Relaxed surfaces of RhIrGe2 (Pmn21)

Miller indices refer to the conventional cell with roughly a = 3.4 Å, b = 5.6 Å, c = 6.3 Å. A slab's termination, or an adsorbate's site, needn't be the most stable one. Unless it was free, the lattice is the bulk crystal's, which may come from another functional.

A (101) slab (12 Ge, 6 Ir and 6 Rh atoms), relaxed in r2SCAN with the first 12 atoms held:
24
Lattice="5.6159 0 0 0 7.2102 0 0 0 22.3778" pbc="T T F"
Ge 3.157 1.668 6.182
Ge 2.459 5.273 6.182
Rh 1.345 3.195 6.83
Rh 4.271 6.8 6.83
Ir 1.486 0.111 7.045
Ir 4.13 3.717 7.045
Ge 5.32 1.637 7.844
Ge 0.296 5.242 7.844
Ge 2.491 3.479 8.958
Ge 3.125 7.084 8.958
Rh 1.386 1.425 9.808
Rh 4.23 5.03 9.808
Ir 4.19 1.872 10.037
Ir 1.426 5.477 10.037
Ge 0.281 3.438 10.914
Ge 5.335 7.043 10.914
Ge 2.52 1.633 12.032
Ge 3.096 5.238 12.032
Rh 4.25 3.18 12.86
Rh 1.366 6.785 12.86
Ir 4.192 0.074 13.039
Ir 1.424 3.679 13.039
Ge 0.345 1.619 13.719
Ge 5.271 5.224 13.719

A (101) slab with H added as an adsorbate (24 Ge, 1 H, 12 Ir and 12 Rh atoms), relaxed in r2SCAN with the first 24 atoms held:
49
Lattice="5.6159 7.2102 0 -5.6159 7.2102 0 0 0 22.3778" pbc="T T F"
Ge 0.343 1.621 6.149
Ge -0.343 5.226 6.149
Ge 0.343 8.831 6.149
Ge -0.343 12.436 6.149
Ir 1.431 3.679 6.818
Ir -1.431 7.284 6.818
Ir 4.184 7.284 6.818
Ir 1.431 10.889 6.818
Rh -1.361 3.185 7.012
Rh -4.255 6.79 7.012
Rh 1.361 6.79 7.012
Rh -1.361 10.395 7.012
Ge -2.522 5.241 7.841
Ge 3.094 5.241 7.841
Ge -3.094 8.846 7.841
Ge 2.522 8.846 7.841
Ge 0.319 3.454 8.958
Ge -0.319 7.059 8.958
Ge 5.297 7.059 8.958
Ge 0.319 10.664 8.958
Ir -1.426 1.905 9.807
Ir -4.19 5.51 9.807
Ir 1.426 5.51 9.807
Ir -1.426 9.115 9.807
Rh 1.388 8.649 10.024
Rh -4.223 8.663 10.035
Rh -1.393 12.263 10.037
Rh -1.395 5.038 10.058
Ge 2.507 3.495 10.913
Ge -2.513 7.101 10.903
Ge 3.099 7.101 10.899
Ge 2.495 10.701 10.876
Ge -0.283 1.644 12.01
Ge 0.297 5.255 12.009
Ge -0.287 8.855 12.033
Ge 0.314 12.449 12.03
Ir -4.131 7.332 12.825
Ir 1.479 7.319 12.828
Ir -1.477 10.929 12.805
Ir -1.403 3.704 12.98
Rh -1.35 6.803 13.018
Rh 4.274 6.792 13.009
Rh 1.398 10.406 13.009
Rh 1.367 3.205 13.124
Ge -3.147 5.28 13.688
Ge 2.482 5.284 13.69
Ge 3.164 8.849 13.673
Ge -2.436 8.876 13.695
H -0.216 3.602 14.142

A (101) slab with H added as an adsorbate (24 Ge, 1 H, 12 Ir and 12 Rh atoms), relaxed in r2SCAN with the first 24 atoms held:
49
Lattice="5.6159 7.2102 0 -5.6159 7.2102 0 0 0 22.3778" pbc="T T F"
Ge -3.157 5.273 6.182
Ge 2.459 5.273 6.182
Ge -2.459 8.878 6.182
Ge 3.157 8.878 6.182
Rh 1.345 3.195 6.83
Rh -1.345 6.8 6.83
Rh 4.271 6.8 6.83
Rh 1.345 10.405 6.83
Ir -1.486 3.717 7.045
Ir -4.13 7.322 7.045
Ir 1.486 7.322 7.045
Ir -1.486 10.927 7.045
Ge -0.296 1.637 7.844
Ge 0.296 5.242 7.844
Ge -0.296 8.847 7.844
Ge 0.296 12.452 7.844
Ge 2.491 3.479 8.958
Ge -2.491 7.084 8.958
Ge 3.125 7.084 8.958
Ge 2.491 10.689 8.958
Rh -1.386 5.03 9.808
Rh -4.23 8.635 9.808
Rh 1.386 8.635 9.808
Rh -1.386 12.24 9.808
Ir -1.43 1.876 10.04
Ir 1.422 5.483 10.046
Ir -1.422 9.078 10.046
Ir -4.193 5.487 10.052
Ge 0.281 3.438 10.903
Ge -0.303 7.041 10.92
Ge 5.325 7.042 10.894
Ge 0.28 10.65 10.909
Ge -2.513 5.25 12.015
Ge 3.101 5.263 12.034
Ge -3.08 8.857 12.011
Ge 2.504 8.86 12.038
Rh -1.373 3.197 12.849
Rh 1.332 6.804 12.831
Rh -1.37 10.404 12.859
Ir 1.431 3.698 13.025
Rh -4.203 6.818 12.963
Ir 4.204 7.313 13.015
Ir 1.418 10.916 13.028
Ir -1.429 7.291 13.177
Ge 0.336 1.656 13.715
Ge -0.335 5.217 13.735
Ge 0.352 8.856 13.742
Ge -0.352 12.461 13.72
H -2.857 7.091 14.13
